Relaxed point defects in Ga2Ti2O7 (P21/c)

Each is one defect in a periodic cell, named by the atoms that it adds and removes. Nearby atoms may have rearranged, and its site needn't be the most stable one. Unless it was free, the lattice is the bulk crystal's, which may come from another functional.

Co in place of one Ga atom (CoGa15O56Ti16, charge -4), loosely relaxed in r2SCAN:
88
Lattice="-1.7323 0 10.7679 9.5487 0 5.4843 -0.8662 9.8133 5.384" pbc="T T T"
O 0.036 0.133 0.188
O 0.085 2.773 1.805
O 3.529 0.043 2.129
Co 0.359 1.105 3.118
O -0.231 2.475 4.531
O 4.985 2.536 4.647
O 2.436 2.418 5.276
O 1.238 7.778 5.619
Ga 0.832 2.982 6.104
Ti 3.523 1.242 6.238
Ga 6.069 3.086 6.226
O 0.472 4.785 6.157
Ti 8.507 1.132 6.854
Ti 4.814 6.109 7.131
O 2.47 0.179 7.212
O -0.483 2.073 7.164
Ti -0.425 5.866 7.218
O 4.669 2.235 7.309
Ga 1.942 8.148 7.434
O 7.078 2.594 7.904
O 1.725 2.87 7.982
O 3.811 4.978 8.096
O 0.26 9.278 8.101
O 0.817 6.762 8.318
O 5.995 7.04 8.277
Ti 8.512 3.616 8.833
O 0.144 0.053 8.941
Ga 0.36 1.877 8.913
O 5.373 0.035 8.998
Ga 5.636 1.855 8.976
O 3.092 7.636 9.005
Ti 2.93 3.766 9.087
Ti -0.67 8.687 9.546
O 7.295 4.741 9.675
Ti 4.517 8.561 9.834
O -0.973 2.797 9.924
O 4.248 2.787 9.952
Ga 7.039 6.524 9.981
Ga 1.796 6.686 10.072
O 2.115 4.879 10.183
O 1.304 2.185 10.619
O 6.503 2.064 10.723
O 3.367 0.187 10.802
O 5.593 7.449 10.903
O 0.525 7.879 10.869
O 3.594 9.693 10.863
O -0.21 5.096 11.455
Ga -0.071 3.244 11.628
Ti 7.784 1.081 11.718
Ga 5.197 3.043 11.689
O 5 4.859 11.698
O 7.912 6.901 11.713
O 2.728 7.006 11.797
Ti 2.41 1.322 11.89
Ti -1.083 6.2 12.541
O 6.425 9.631 12.503
Ga 1.44 8.157 12.637
O 3.855 2.15 12.692
Ti 3.971 5.91 12.709
Ga 6.509 7.839 12.663
O 6.812 0.029 12.789
O 1.161 2.91 13.091
O 6.112 2.76 13.435
O 8.067 4.756 13.602
O 0.036 7.275 13.594
O 5.148 6.965 13.715
O 3.164 4.781 13.798
O -1.707 5.104 13.76
Ga 4.738 1.771 14.406
O 7.492 7.562 14.36
O 2.325 7.775 14.384
Ti 1.865 3.655 14.592
Ti 7.098 3.679 14.728
O 0.983 5.056 15.262
Ti -1.716 8.796 15.329
Ga 0.904 6.886 15.372
Ti 3.518 8.791 15.379
Ga 6.136 6.801 15.468
O 6.277 4.981 15.606
O 5.767 2.276 16.026
O 7.754 9.692 16.151
O 4.717 7.736 16.423
O 3.959 4.886 16.959
O 1.851 7.196 17.052
O 7.034 7.091 17.201
Ga 5.688 8.041 18.184
O 3.758 9.751 19.719
O 6.579 7.704 19.895

Co in place of one Ga atom (CoGa15O56Ti16, charge -3, atomic moments summing to 1.1 μB), loosely relaxed in r2SCAN:
88
Lattice="-1.7323 0 10.7679 9.5487 0 5.4843 -0.8662 9.8133 5.384" pbc="T T T"
O 0.464 2.098 1.766
Co 2.06 1.082 2.46
O -0.423 4.888 2.866
O 5.008 2.627 4.635
O -0.422 2.718 4.754
O -0.567 0.025 4.98
O 2.401 2.412 5.268
O 1.253 7.789 5.628
Ga 0.851 3.093 6.127
Ti 3.462 1.194 6.218
Ga 6.011 3.15 6.242
O 0.504 4.909 6.195
O 3.525 7.055 6.343
O 5.659 4.945 6.396
Ti 8.524 1.257 6.555
O 2.467 0.077 7.186
O -0.483 2.043 7.155
Ti -0.411 5.984 7.224
O 4.677 2.163 7.251
Ti 4.704 6.076 7.377
Ga 2.084 8.024 7.432
O 2.812 9.738 7.74
O 7.044 2.707 7.939
O 1.712 2.86 7.924
O 0.349 9.203 8.141
O 3.737 4.849 8.257
O 5.971 7.188 8.312
O 0.881 6.743 8.362
Ga 0.356 1.828 8.852
Ga 5.571 1.823 8.926
O 0.205 0.004 8.956
O 5.334 0.016 8.974
O 3.278 7.44 9.002
Ti 2.788 3.651 9.233
Ti 8.044 3.727 9.222
Ti -0.535 8.519 9.514
Ti 4.58 8.664 9.714
O -0.998 2.757 9.866
O 4.215 2.699 9.965
O 7.008 4.962 10.008
Ga 7.023 6.781 10.015
Ga 1.933 6.631 10.09
O 1.964 4.823 10.286
O 1.42 2.25 10.459
O 6.569 2.213 10.604
O 3.559 9.746 10.702
O 3.272 0.004 10.84
O 0.581 7.77 10.845
O 5.664 7.757 10.964
Ti 7.973 1.173 11.437
Ga -0.016 3.165 11.503
O -0.423 4.972 11.545
Ga 5.176 3.062 11.65
O 4.859 4.873 11.734
O 7.997 7.102 11.7
O 2.755 7.002 11.826
Ti 2.359 1.275 11.884
O 7.006 0.035 12.413
O 3.836 2.15 12.641
Ti -1.273 6.073 12.623
Ga 6.582 7.985 12.714
Ga 1.376 8.057 12.654
Ti 3.953 5.948 12.806
O 6.796 9.791 12.867
O 1.203 2.909 13.02
O 6.08 2.807 13.411
O 8.066 4.801 13.53
O -0.05 7.149 13.583
O 5.208 7.059 13.705
O 3.105 4.845 13.896
O 4.789 0.034 14.297
Ga 4.684 1.858 14.345
O 7.601 7.45 14.368
O 2.279 7.674 14.391
Ti 1.821 3.651 14.598
Ti 7.127 3.73 14.626
O 0.829 4.997 15.227
Ti -1.696 8.751 15.29
Ga 0.873 6.814 15.385
Ga 6.138 6.774 15.44
Ti 3.489 8.74 15.352
O 6.198 4.945 15.536
O 5.726 2.295 16.064
O 7.638 0.092 16.182
O 4.734 7.742 16.384
O 7.051 7.086 17.139
Ga 5.68 8.095 18.085
O 6.647 7.68 19.761

Co in place of one Ga atom (CoGa15O56Ti16, charge -1, atomic moments summing to 2.9 μB), loosely relaxed in r2SCAN:
88
Lattice="-1.7323 0 10.7679 9.5487 0 5.4843 -0.8662 9.8133 5.384" pbc="T T T"
O 0.145 2.268 1.828
Co 1.213 1.837 3.573
O -0.244 2.72 4.611
O 4.97 2.661 4.619
O 2.785 4.922 4.628
O 2.214 2.215 5.33
O -0.85 9.811 5.404
O 1.363 7.697 5.537
Ga 0.759 3.086 6.237
O 0.607 4.919 6.243
Ti 3.364 1.162 6.342
Ga 5.965 3.073 6.275
Ti 8.536 1.164 6.426
O -0.633 2.177 7.244
Ti -0.325 6.05 7.204
Ti 4.912 6.055 7.208
O 2.434 0.023 7.321
O 4.573 2.206 7.306
Ga 2.296 7.975 7.271
O 2.44 9.798 7.358
O 1.686 2.794 7.992
O 6.924 2.761 7.997
O 3.89 4.904 8.128
O 0.908 7.043 8.248
O 6.123 7.037 8.275
O 0.116 9.787 8.749
O 0.193 -0.001 8.873
O 5.387 0.01 8.933
Ga 0.301 1.829 8.93
O 3.283 7.582 8.94
Ga 5.538 1.838 8.974
Ti 8.153 3.727 9.085
Ti 2.884 3.753 9.071
Ti -0.691 8.657 9.762
O -1.098 2.691 9.938
Ti 4.515 8.645 9.873
O 4.131 2.709 9.99
O 1.992 4.914 10.047
O 7.199 4.884 10.034
Ga 1.881 6.741 9.974
Ga 7.093 6.71 10.001
O 1.255 2.133 10.65
O 6.475 2.127 10.703
O 3.437 0.007 10.805
O 3.498 9.776 10.811
O 0.517 7.719 10.908
O 5.716 7.677 10.954
O -0.274 4.922 11.51
Ga -0.149 3.085 11.631
O 4.941 4.901 11.647
Ga 5.095 3.073 11.667
O 2.84 7.09 11.662
O 8.047 7.089 11.682
Ti 7.708 1.142 11.752
Ti 2.435 1.163 11.759
Ti -1.14 6.072 12.521
Ti 4.021 6.028 12.644
Ga 1.442 8.01 12.642
O 6.786 0.006 12.745
O 3.703 2.179 12.672
Ga 6.637 7.977 12.69
O 6.745 9.802 12.764
O 0.876 2.812 13.273
O 6.026 2.778 13.401
O -2.11 4.934 13.494
O 3.033 4.868 13.58
O 8.204 4.871 13.58
O 0.059 7.064 13.6
O 5.24 7.044 13.67
O 2.413 7.607 14.324
O 7.614 7.554 14.344
Ga 4.64 1.821 14.358
Ti 1.959 3.716 14.475
Ti 7.19 3.736 14.526
Ti -1.584 8.667 15.233
Ga 1.002 6.745 15.331
Ti 3.613 8.674 15.286
Ga 6.212 6.743 15.39
O 6.29 4.913 15.482
O 5.622 2.151 16.065
O 7.808 9.786 16.2
O 4.821 7.695 16.358
O 4.067 4.899 16.994
O 1.973 7.11 17.017
O 7.163 7.107 17.073
Ga 5.779 7.994 18.085
O 3.689 9.804 19.674
O 6.741 7.617 19.764

Co in place of one Ga atom (CoGa15O56Ti16, charge +1, atomic moments summing to 2.9 μB), loosely relaxed in r2SCAN:
88
Lattice="-1.7323 0 10.7679 9.5487 0 5.4843 -0.8662 9.8133 5.384" pbc="T T T"
O 0.044 0.011 0.056
O 3.311 0.003 1.906
O 0.261 2.22 1.949
O 1.082 0.173 3.508
Co 1.161 1.914 3.549
O -0.242 2.673 4.57
O 4.982 2.679 4.615
O 2.854 4.91 4.676
O 2.089 2.181 5.177
O 1.367 7.681 5.527
O 0.589 4.92 6.176
Ti 3.326 1.152 6.29
Ga 0.713 3.096 6.253
Ga 5.95 3.063 6.285
Ti 8.551 1.158 6.439
Ti 4.922 6.048 7.202
Ti -0.291 6.076 7.175
Ga 2.328 7.988 7.242
O 2.427 0.013 7.275
O -0.688 2.22 7.266
O 4.543 2.163 7.278
O 1.694 2.753 7.925
O 6.893 2.757 8.013
O -1.266 4.912 8.133
O 3.893 4.878 8.104
O 9.087 4.875 8.224
O 0.885 7.135 8.232
O 6.121 7.028 8.297
O 0.193 0.005 8.866
Ga 0.303 1.829 8.933
O 3.291 7.58 8.911
Ga 5.497 1.805 8.972
Ti 2.874 3.744 9.038
Ti 8.041 3.744 9.135
Ti -0.704 8.669 9.816
Ga 1.877 6.749 9.933
Ti 4.505 8.644 9.861
O -1.103 2.679 9.989
O 4.114 2.695 9.988
O 1.936 4.918 9.957
Ga 7.071 6.737 10.029
O 7.147 4.904 10.102
O 1.295 2.166 10.637
O 6.484 2.139 10.697
O -1.703 9.788 10.765
O 3.45 9.8 10.757
O 0.497 7.745 10.884
O 5.688 7.698 10.984
Ga -0.083 3.095 11.606
O -0.253 4.916 11.601
O 4.924 4.912 11.639
O 2.82 7.098 11.619
Ti 2.501 1.136 11.692
Ga 5.082 3.084 11.667
O 8.022 7.102 11.718
Ti 7.666 1.144 11.787
Ti -1.176 6.042 12.592
Ti 4.021 6.061 12.612
Ga 1.437 7.992 12.638
O 3.688 2.186 12.675
Ga 6.614 7.976 12.717
O 6.798 9.805 12.779
O 0.799 2.782 13.368
O 6.041 2.764 13.394
O 2.997 4.882 13.504
O 0.056 7.05 13.609
O 5.249 7.034 13.693
O 2.429 7.584 14.291
O 4.575 9.79 14.294
Ga 4.654 1.817 14.355
O 7.614 7.615 14.405
Ti 2.015 3.75 14.474
Ti 7.24 3.738 14.488
Ti 3.663 8.625 15.249
Ti -1.572 8.668 15.235
Ga 1.022 6.741 15.33
Ga 6.217 6.71 15.419
O 6.32 4.881 15.453
O 5.611 2.103 16.104
O 2.632 9.789 16.147
O 4.838 7.664 16.373
O 4.099 4.892 17.004
O 1.996 7.114 17.001
O 7.178 7.082 17.098
Ga 5.776 7.967 18.104
O 5.91 9.799 18.135
O 3.685 9.802 19.674
O 6.747 7.606 19.787
